Relaxed structures from a DFT study of interstitial B at the Frank partial of interstitial type in Si (Fd-3m)

They can include metastable forms and reference structures, such as a clean host or a free molecule. Learned potentials proposed many of the starting structures, and made any amorphous part.

The defect in the dipole's cell (BSi624, charge -1), relaxed in r2SCAN:
625
Lattice="20.0514 -20.3168 -0.0005 20.2121 20.3168 -0.0013 0 0 15.3992" pbc="T T T"
Si 25.352 -12.399 0.017
Si 18.649 -9.754 0.019
Si 14.116 -9.154 0.006
Si 20.899 -9.004 0.035
Si 14.137 -6.764 0.042
Si 27.789 3.127 0.001
Si 23.323 5.926 0.048
Si 25.55 6.819 0.027
Si 18.8 9.021 0.032
Si 21.047 9.775 0.01
Si 14.339 12.393 0.023
Si 25.369 -10.058 0.05
Si 27.654 -9.535 0.092
Si 27.655 -7.156 0.102
Si 20.932 -6.65 0.068
Si 29.929 -6.608 0.113
Si 23.214 -5.957 0.082
Si 16.372 -5.895 0.062
Si 23.282 -3.57 0.111
Si 16.388 -3.516 0.109
Si 25.583 -2.85 0.119
Si 11.803 -2.809 0.117
Si 18.666 -2.736 0.113
Si 25.479 -0.398 0.128
Si 27.516 0.779 0.087
Si 21.028 2.754 0.103
Si 23.3 3.546 0.087
Si 16.451 3.603 0.125
Si 16.496 5.978 0.088
Si 9.777 6.556 0.125
Si 18.774 6.67 0.065
Si 12.043 7.13 0.109
Si 12.043 9.508 0.092
Si 14.325 10.05 0.054
Si 29.945 -4.234 0.154
Si 18.706 -0.364 0.172
Si 20.974 0.381 0.161
Si 14.166 2.89 0.157
Si 9.756 4.161 0.172
Si 14.176 0.471 0.269
B 29.015 -0.378 0.387
Si 11.916 -0.295 0.422
Si 8.299 -1.336 1.478
Si 6.011 -1.135 1.606
Si 33.767 -1.117 1.718
Si 5.95 1.126 1.663
Si 33.812 1.151 1.729
Si 31.574 1.455 1.673
Si 22.085 18.353 1.746
Si 19.743 -19.145 1.771
Si 6.388 -4.762 1.844
Si 8.507 -3.631 1.842
Si 35.868 -1.954 1.775
Si 3.84 1.955 1.752
Si 37.808 1.981 1.763
Si 22.131 16.012 1.842
Si 19.938 19.16 1.771
Si 24.112 -16.062 1.876
Si 17.554 -15.993 1.856
Si 19.749 -15.203 1.867
Si 26.439 -13.255 1.942
Si 13.084 -13.183 1.879
Si 19.75 -12.871 1.904
Si 15.266 -12.218 1.898
Si 21.984 -12.145 1.921
Si 15.274 -9.863 1.929
Si 10.81 -9.56 1.896
Si 17.503 -9.012 1.947
Si 10.861 -7.186 1.89
Si 33.336 -4.739 1.911
Si 35.631 -4.252 1.884
Si 31.191 3.721 1.865
Si 6.357 4.737 1.9
Si 33.31 4.815 1.855
Si 28.839 7.24 1.894
Si 22.194 9.039 1.939
Si 28.89 9.611 1.894
Si 24.42 9.903 1.921
Si 17.707 12.154 1.921
Si 24.431 12.258 1.888
Si 19.941 12.886 1.899
Si 26.617 13.23 1.868
Si 13.258 13.251 1.948
Si 19.938 15.217 1.862
Si 28.741 -10.449 2.021
Si 22.009 -9.809 1.957
Si 24.285 -9.185 1.976
Si 31.012 -7.525 2.031
Si 24.313 -6.821 2.004
Si 17.524 -6.651 1.983
Si 26.592 -6.204 2.023
Si 12.981 -6.024 1.97
Si 19.787 -5.877 1.996
Si 12.972 -3.59 2.032
Si 19.828 -3.513 2.029
Si 22.119 -2.782 2.037
Si 15.233 -2.735 2.041
Si 24.467 2.765 2.011
Si 19.882 3.532 2.028
Si 26.701 3.679 2.014
Si 19.915 5.896 1.993
Si 26.709 6.105 1.967
Si 13.11 6.198 2.038
Si 22.175 6.677 1.973
Si 15.389 6.823 2.011
Si 8.692 7.49 2.035
Si 15.412 9.186 1.98
Si 17.687 9.818 1.955
Si 10.961 10.421 2.022
Si 26.65 -3.796 2.052
Si 22.138 -0.405 2.079
Si 17.572 0.423 2.107
Si 24.412 0.365 2.096
Si 17.596 2.799 2.052
Si 10.79 3.153 2.131
Si 13.07 3.794 2.073
Si 28.957 -3.294 2.161
Si 15.307 -0.341 2.167
Si 29.05 -0.922 2.325
Si 10.875 0.717 2.423
Si 8.823 -0.066 3.341
Si 30.951 0.044 3.416
Si 5.032 -1.923 3.554
Si 7.147 1.596 3.584
Si 20.752 -18.342 3.704
Si 32.615 -1.598 3.66
Si 2.877 -1.155 3.662
Si 36.855 -1.145 3.704
Si 2.839 1.157 3.678
Si 36.869 1.17 3.714
Si 34.737 1.956 3.662
Si 18.938 18.354 3.707
Si 20.825 -16 3.789
Si 23.042 -15.264 3.805
Si 16.464 -15.219 3.786
Si 23.074 -12.95 3.843
Si 16.431 -12.898 3.821
Si 18.643 -12.094 3.834
Si 11.956 -10.222 3.823
Si 9.71 -6.535 3.805
Si 5.184 -4.212 3.76
Si 9.73 -4.146 3.791
Si 32.267 -3.884 3.84
Si 7.441 3.88 3.821
Si 29.959 4.195 3.798
Si 34.509 4.244 3.776
Si 29.983 6.58 3.813
Si 32.12 7.733 3.807
Si 27.739 10.26 3.819
Si 21.052 12.116 3.827
Si 27.786 12.622 3.799
Si 23.264 12.928 3.81
Si 16.618 12.955 3.846
Si 23.227 15.248 3.772
Si 16.65 15.268 3.811
Si 18.864 16.012 3.786
Si 25.354 -12.395 3.867
Si 25.372 -10.052 3.9
Si 18.65 -9.754 3.869
Si 27.657 -9.525 3.94
Si 14.116 -9.157 3.858
Si 20.899 -9.007 3.884
Si 14.138 -6.765 3.892
Si 20.929 -6.655 3.917
Si 23.209 -5.969 3.931
Si 16.373 -5.895 3.911
Si 27.913 2.811 3.89
Si 23.316 3.537 3.937
Si 23.327 5.92 3.899
Si 16.496 5.978 3.938
Si 18.774 6.67 3.916
Si 25.552 6.817 3.889
Si 18.8 9.021 3.883
Si 25.573 9.201 3.853
Si 12.043 9.507 3.944
Si 21.047 9.775 3.862
Si 14.325 10.05 3.904
Si 14.341 12.393 3.873
Si 27.662 -7.143 3.95
Si 29.942 -6.618 3.988
Si 29.967 -4.246 4.049
Si 23.261 -3.592 3.96
Si 16.391 -3.515 3.957
Si 25.55 -2.886 3.976
Si 11.802 -2.81 3.967
Si 18.672 -2.736 3.959
Si 25.574 -0.46 4.029
Si 18.722 -0.363 4.018
Si 21 0.379 4.004
Si 21.04 2.752 3.953
Si 14.166 2.889 4.006
Si 16.452 3.602 3.975
Si 9.754 4.16 4.021
Si 9.776 6.556 3.974
Si 12.043 7.13 3.959
Si 27.87 0.25 4.077
Si 14.175 0.469 4.118
Si 11.914 -0.296 4.271
Si 8.295 -1.336 5.328
Si 31.413 1.337 5.381
Si 6.008 -1.134 5.457
Si 5.945 1.127 5.515
Si 33.699 1.147 5.524
Si 19.767 -19.145 5.643
Si 35.877 -1.952 5.64
Si 33.778 -1.115 5.594
Si 3.833 1.955 5.607
Si 37.841 1.983 5.648
Si 22.088 18.355 5.6
Si 19.941 19.161 5.631
Si 24.112 -16.062 5.727
Si 17.555 -15.991 5.709
Si 19.75 -15.201 5.719
Si 13.075 -13.206 5.729
Si 15.259 -12.228 5.748
Si 10.807 -9.569 5.746
Si 10.858 -7.191 5.74
Si 6.387 -4.761 5.695
Si 35.635 -4.252 5.737
Si 8.506 -3.631 5.693
Si 31.185 3.643 5.692
Si 6.357 4.738 5.749
Si 33.3 4.783 5.708
Si 28.833 7.222 5.744
Si 28.883 9.598 5.744
Si 24.431 12.259 5.74
Si 19.94 12.887 5.749
Si 26.616 13.231 5.719
Si 19.939 15.218 5.714
Si 22.131 16.015 5.691
Si 26.439 -13.254 5.791
Si 19.752 -12.87 5.756
Si 21.987 -12.143 5.772
Si 15.271 -9.87 5.779
Si 22.011 -9.808 5.807
Si 24.286 -9.183 5.826
Si 17.5 -9.016 5.797
Si 17.522 -6.654 5.832
Si 12.979 -6.028 5.82
Si 19.786 -5.88 5.845
Si 33.343 -4.743 5.763
Si 26.746 3.587 5.831
Si 19.917 5.894 5.842
Si 26.722 6.037 5.795
Si 22.178 6.673 5.823
Si 22.196 9.036 5.789
Si 15.412 9.185 5.83
Si 17.685 9.818 5.805
Si 24.421 9.903 5.775
Si 17.708 12.153 5.772
Si 13.26 13.248 5.801
Si 28.741 -10.447 5.87
Si 31.015 -7.534 5.894
Si 24.313 -6.819 5.854
Si 26.594 -6.203 5.876
Si 26.636 -3.794 5.902
Si 12.972 -3.593 5.881
Si 19.823 -3.516 5.88
Si 22.114 -2.788 5.888
Si 15.233 -2.736 5.889
Si 22.155 -0.41 5.927
Si 24.434 0.346 5.948
Si 24.481 2.745 5.859
Si 17.598 2.797 5.9
Si 19.886 3.529 5.876
Si 13.069 3.792 5.921
Si 13.11 6.195 5.885
Si 15.387 6.823 5.86
Si 8.692 7.492 5.884
Si 10.964 10.414 5.878
Si 28.919 -3.168 5.963
Si 15.309 -0.342 6.013
Si 17.576 0.421 5.95
Si 10.789 3.153 5.98
Si 28.842 -0.718 6.205
Si 10.874 0.717 6.271
Si 8.825 -0.066 7.188
Si 30.856 0.065 7.236
Si 5.032 -1.921 7.407
Si 7.151 1.596 7.431
Si 32.538 -1.59 7.487
Si 2.877 -1.156 7.519
Si 2.844 1.156 7.542
Si 36.8 1.171 7.546
Si 34.642 1.935 7.48
Si 20.758 -18.343 7.576
Si 20.825 -16 7.641
Si 16.455 -15.228 7.638
Si 5.183 -4.21 7.611
Si 9.731 -4.147 7.639
Si 36.851 -1.143 7.567
Si 29.963 4.156 7.641
Si 34.497 4.23 7.63
Si 27.788 12.62 7.647
Si 23.224 15.255 7.622
Si 18.863 16.013 7.638
Si 18.935 18.356 7.566
Si 23.042 -15.263 7.655
Si 16.423 -12.906 7.67
Si 23.075 -12.95 7.694
Si 25.355 -12.395 7.717
Si 18.637 -12.099 7.683
Si 11.953 -10.231 7.672
Si 25.372 -10.052 7.749
Si 18.646 -9.758 7.719
Si 14.113 -9.162 7.707
Si 20.896 -9.011 7.734
Si 14.135 -6.77 7.741
Si 9.71 -6.536 7.654
Si 32.254 -3.882 7.681
Si 7.441 3.88 7.67
Si 23.332 5.91 7.746
Si 29.984 6.551 7.655
Si 25.568 6.78 7.721
Si 32.115 7.721 7.655
Si 18.797 9.022 7.731
Si 25.583 9.18 7.693
Si 21.043 9.778 7.708
Si 27.741 10.256 7.668
Si 21.05 12.118 7.676
Si 14.343 12.391 7.725
Si 23.258 12.937 7.655
Si 16.62 12.955 7.697
Si 16.65 15.269 7.663
Si 27.658 -9.525 7.79
Si 27.657 -7.143 7.801
Si 20.924 -6.66 7.767
Si 29.925 -6.575 7.814
Si 23.204 -5.973 7.782
Si 16.37 -5.898 7.761
Si 23.251 -3.596 7.814
Si 16.387 -3.518 7.807
Si 25.538 -2.89 7.835
Si 11.803 -2.81 7.816
Si 18.666 -2.739 7.809
Si 20.999 0.375 7.847
Si 21.042 2.748 7.8
Si 27.894 2.812 7.789
Si 23.322 3.527 7.782
Si 16.449 3.602 7.821
Si 16.494 5.978 7.786
Si 9.776 6.555 7.823
Si 18.77 6.671 7.762
Si 12.045 7.122 7.809
Si 12.046 9.495 7.792
Si 14.326 10.048 7.755
Si 29.94 -4.176 7.859
Si 25.526 -0.467 7.925
Si 18.719 -0.367 7.863
Si 14.164 2.889 7.854
Si 9.755 4.16 7.871
Si 14.173 0.47 7.964
Si 11.914 -0.296 8.118
Si 27.79 0.283 8.086
Si 8.303 -1.335 9.176
Si 6.016 -1.134 9.307
Si 31.35 1.324 9.256
Si 33.71 -1.12 9.433
Si 5.959 1.127 9.367
Si 33.642 1.142 9.378
Si 19.72 -19.145 9.49
Si 6.389 -4.76 9.543
Si 8.508 -3.63 9.541
Si 35.826 -1.945 9.482
Si 3.851 1.957 9.458
Si 37.777 1.976 9.493
Si 22.129 16.015 9.545
Si 22.082 18.356 9.456
Si 19.934 19.161 9.488
Si 24.114 -16.061 9.576
Si 17.549 -15.997 9.559
Si 19.745 -15.206 9.569
Si 26.439 -13.256 9.641
Si 13.069 -13.211 9.58
Si 19.746 -12.874 9.605
Si 15.253 -12.233 9.598
Si 21.981 -12.147 9.621
Si 15.267 -9.875 9.629
Si 10.808 -9.57 9.594
Si 17.497 -9.02 9.646
Si 10.86 -7.192 9.588
Si 33.333 -4.74 9.61
Si 35.626 -4.249 9.582
Si 31.168 3.635 9.556
Si 6.358 4.737 9.599
Si 33.288 4.777 9.561
Si 28.838 7.212 9.589
Si 22.192 9.04 9.631
Si 28.89 9.592 9.589
Si 24.414 9.912 9.6
Si 17.707 12.154 9.625
Si 24.428 12.264 9.576
Si 19.94 12.887 9.601
Si 13.255 13.25 9.647
Si 26.615 13.233 9.564
Si 19.936 15.219 9.567
Si 28.74 -10.45 9.718
Si 22.007 -9.812 9.657
Si 24.283 -9.188 9.676
Si 31.01 -7.535 9.71
Si 24.306 -6.824 9.705
Si 17.518 -6.658 9.682
Si 26.587 -6.21 9.729
Si 12.98 -6.028 9.669
Si 19.78 -5.884 9.695
Si 12.972 -3.592 9.73
Si 19.815 -3.52 9.731
Si 22.103 -2.792 9.741
Si 15.232 -2.737 9.739
Si 24.466 2.745 9.72
Si 17.592 2.797 9.745
Si 19.877 3.532 9.716
Si 26.729 3.595 9.712
Si 19.912 5.896 9.686
Si 26.718 6.045 9.656
Si 13.111 6.195 9.738
Si 22.171 6.677 9.66
Si 15.388 6.823 9.711
Si 8.692 7.489 9.733
Si 15.412 9.186 9.681
Si 17.686 9.818 9.657
Si 10.961 10.413 9.711
Si 26.625 -3.802 9.755
Si 28.906 -3.174 9.813
Si 22.121 -0.414 9.784
Si 24.386 0.347 9.822
Si 17.566 0.421 9.792
Si 10.79 3.153 9.83
Si 13.071 3.791 9.772
Si 15.303 -0.342 9.858
Si 10.878 0.717 10.121
Si 28.787 -0.734 10.155
Si 8.83 -0.068 11.04
Si 30.805 0.055 11.142
Si 5.04 -1.924 11.254
Si 7.158 1.596 11.285
Si 20.757 -18.343 11.403
Si 32.503 -1.59 11.355
Si 2.886 -1.156 11.364
Si 36.81 -1.145 11.414
Si 2.844 1.156 11.378
Si 36.745 1.169 11.406
Si 34.569 1.923 11.355
Si 18.905 18.359 11.412
Si 20.824 -16.001 11.488
Si 23.041 -15.265 11.504
Si 16.45 -15.233 11.487
Si 23.072 -12.953 11.543
Si 16.418 -12.91 11.52
Si 18.632 -12.103 11.533
Si 11.954 -10.227 11.522
Si 9.711 -6.533 11.501
Si 5.185 -4.213 11.46
Si 9.732 -4.145 11.488
Si 32.248 -3.889 11.532
Si 7.443 3.881 11.521
Si 29.953 4.169 11.505
Si 34.49 4.224 11.479
Si 29.985 6.561 11.509
Si 25.533 6.846 11.538
Si 32.115 7.726 11.506
Si 25.569 9.222 11.523
Si 27.741 10.264 11.508
Si 21.053 12.115 11.526
Si 27.788 12.625 11.492
Si 23.265 12.926 11.505
Si 16.615 12.96 11.547
Si 23.228 15.247 11.471
Si 16.641 15.275 11.513
Si 18.855 16.015 11.487
Si 25.352 -12.4 11.566
Si 25.367 -10.059 11.599
Si 18.643 -9.761 11.568
Si 27.652 -9.536 11.64
Si 14.113 -9.16 11.557
Si 20.892 -9.014 11.584
Si 27.649 -7.158 11.65
Si 14.135 -6.769 11.591
Si 20.92 -6.662 11.617
Si 29.927 -6.629 11.641
Si 23.198 -5.978 11.633
Si 16.37 -5.898 11.611
Si 21.02 2.755 11.644
Si 23.29 3.548 11.619
Si 23.316 5.93 11.586
Si 16.496 5.977 11.637
Si 18.774 6.669 11.613
Si 18.8 9.02 11.582
Si 12.043 9.508 11.639
Si 21.047 9.775 11.558
Si 14.324 10.053 11.604
Si 14.337 12.397 11.575
Si 29.947 -4.26 11.658
Si 23.243 -3.6 11.665
Si 16.386 -3.518 11.658
Si 25.528 -2.896 11.689
Si 11.803 -2.809 11.666
Si 18.663 -2.739 11.661
Si 18.693 -0.366 11.708
Si 20.956 0.381 11.687
Si 27.874 2.836 11.677
Si 14.166 2.889 11.705
Si 16.451 3.601 11.672
Si 9.757 4.161 11.721
Si 9.777 6.556 11.673
Si 12.044 7.13 11.658
Si 25.486 -0.467 11.784
Si 14.178 0.47 11.816
Si 11.917 -0.295 11.969
Si 27.732 0.281 12.045
Si 8.303 -1.337 13.028
Si 6.016 -1.135 13.156
Si 5.954 1.126 13.213
Si 31.223 1.3 13.187
Si 19.741 -19.147 13.32
Si 35.795 -1.933 13.341
Si 33.669 -1.114 13.308
Si 33.546 1.147 13.264
Si 3.844 1.956 13.302
Si 37.805 1.977 13.311
Si 22.087 18.351 13.294
Si 19.941 19.159 13.32
Si 24.114 -16.062 13.426
Si 17.55 -15.998 13.405
Si 19.745 -15.206 13.417
Si 13.071 -13.204 13.43
Si 15.254 -12.228 13.448
Si 10.808 -9.56 13.442
Si 10.859 -7.185 13.437
Si 6.39 -4.763 13.393
Si 35.618 -4.242 13.435
Si 8.509 -3.632 13.391
Si 31.175 3.638 13.406
Si 6.358 4.737 13.449
Si 33.29 4.784 13.409
Si 28.832 7.24 13.43
Si 28.887 9.612 13.434
Si 24.432 12.258 13.434
Si 19.94 12.886 13.448
Si 26.618 13.229 13.415
Si 19.937 15.218 13.412
Si 22.131 16.011 13.391
Si 26.439 -13.256 13.491
Si 19.744 -12.876 13.453
Si 21.979 -12.152 13.47
Si 15.27 -9.87 13.479
Si 22.001 -9.819 13.507
Si 24.275 -9.199 13.526
Si 17.499 -9.016 13.496
Si 17.521 -6.655 13.533
Si 12.98 -6.024 13.519
Si 19.782 -5.881 13.546
Si 33.326 -4.732 13.469
Si 24.427 2.78 13.548
Si 26.638 3.763 13.477
Si 19.914 5.896 13.54
Si 26.674 6.149 13.461
Si 22.174 6.678 13.518
Si 22.195 9.039 13.486
Si 15.412 9.186 13.529
Si 17.686 9.818 13.504
Si 24.422 9.903 13.463
Si 17.707 12.153 13.47
Si 13.252 13.256 13.501
Si 28.74 -10.451 13.569
Si 31.007 -7.527 13.571
Si 24.293 -6.84 13.555
Si 26.571 -6.237 13.58
Si 26.615 -3.842 13.595
Si 12.972 -3.59 13.581
Si 19.819 -3.517 13.583
Si 28.916 -3.341 13.595
Si 22.106 -2.782 13.593
Si 15.232 -2.735 13.591
Si 22.071 -0.403 13.618
Si 24.302 0.376 13.63
Si 17.593 2.798 13.599
Si 19.878 3.532 13.574
Si 13.071 3.794 13.622
Si 13.11 6.199 13.586
Si 15.389 6.823 13.56
Si 8.692 7.489 13.583
Si 10.96 10.419 13.567
Si 15.305 -0.341 13.714
Si 17.569 0.422 13.652
Si 10.791 3.154 13.68
Si 28.826 -0.968 13.889
Si 10.878 0.718 13.972
Si 8.828 -0.066 14.89
Si 5.035 -1.924 15.102
Si 7.152 1.595 15.133
Si 20.755 -18.343 15.248
Si 32.472 -1.554 15.244
Si 2.88 -1.157 15.21
Si 36.844 -1.142 15.243
Si 30.824 0.186 15.222
Si 2.842 1.155 15.225
Si 36.8 1.173 15.224
Si 34.642 1.939 15.156
Si 18.929 18.356 15.247
Si 20.824 -16.002 15.337
Si 16.458 -15.227 15.335
Si 5.185 -4.213 15.309
Si 9.732 -4.146 15.34
Si 29.97 4.228 15.334
Si 34.501 4.234 15.323
Si 27.788 12.622 15.346
Si 23.227 15.248 15.321
Si 18.86 16.013 15.334
Si 23.041 -15.265 15.353
Si 23.072 -12.953 15.392
Si 16.426 -12.903 15.368
Si 18.639 -12.096 15.382
Si 11.955 -10.214 15.37
Si 9.711 -6.534 15.354
Si 32.246 -3.866 15.394
Si 7.442 3.88 15.371
Si 29.985 6.599 15.353
Si 32.121 7.744 15.354
Si 25.576 9.203 15.396
Si 27.742 10.26 15.366
Si 21.052 12.116 15.375
Si 23.264 12.927 15.357
Si 16.617 12.957 15.393
Si 16.644 15.272 15.357
